Relaxed crystal structures

Ca2LaO2(AsO4) (Cmc21), relaxed in r2SCAN:
{"group": "Cmc2_1", "cell": {"a": 8.958, "b": 11.677, "c": 5.628}, "sites": [["La", "4a", 0, 0.1014, 0.25], ["Ca", "8b", 0.3016, 0.098, 0.7317], ["As", "4a", 0, 0.3154, 0.697], ["O", "8b", 0.1598, 0.0054, -0.013], ["O", "8b", 0.1511, 0.253, 0.5679], ["O", "4a", 0, 0.3014, 0.9981], ["O", "4a", 0, 0.4537, 0.604]]}

LaCd2O2(AsO4) (Cmc21), relaxed in r2SCAN:
{"group": "Cmc2_1", "cell": {"a": 8.765, "b": 11.457, "c": 5.7}, "sites": [["La", "4a", 0, 0.1062, 0.25], ["Cd", "8b", 0.2975, 0.101, 0.7344], ["As", "4a", 0, 0.3266, 0.7181], ["O", "8b", 0.1603, 0.0043, -0.0125], ["O", "8b", 0.1537, 0.2662, 0.5798], ["O", "4a", 0, 0.2976, 1.0135], ["O", "4a", 0, 0.4712, 0.6718]]}

CaLaReO6 (Aea2), relaxed in r2SCAN:
{"group": "Aea2", "cell": {"a": 5.875, "b": 5.874, "c": 16.078}, "sites": [["La", "4a", 0, 0, 0.313], ["Ca", "4a", 0, 0, 0.6858], ["Re", "4a", 0, 0, 0.0029], ["O", "8b", 0.2533, 0.2501, 0.2491], ["O", "8b", 0.1643, 0.163, 0.0696], ["O", "8b", 0.1631, -0.1644, -0.0645]]}

Rb2La2Ti3O10 (I4/mmm), relaxed in r2SCAN:
{"group": "I4/mmm", "cell": {"a": 3.905, "c": 30.472}, "sites": [["La", "4e", 0, 0, 0.4303], ["Rb", "4e", 0, 0, 0.2927], ["Ti", "2a", 0, 0, 0], ["Ti", "4e", 0, 0, 0.1361], ["O", "4c", 0, 0.5, 0], ["O", "4e", 0, 0, 0.0626], ["O", "8g", 0, 0.5, 0.1234], ["O", "4e", 0, 0, 0.1933]]}
